Relaxed crystal structures

UAuSn (P-6m2), relaxed in r2SCAN:
{"group": "P-6m2", "cell": {"a": 4.763, "c": 3.712}, "sites": [["U", "1a", 0, 0, 0], ["Au", "1d", "1/3", "2/3", 0.5], ["Sn", "1f", "2/3", "1/3", 0.5]]}
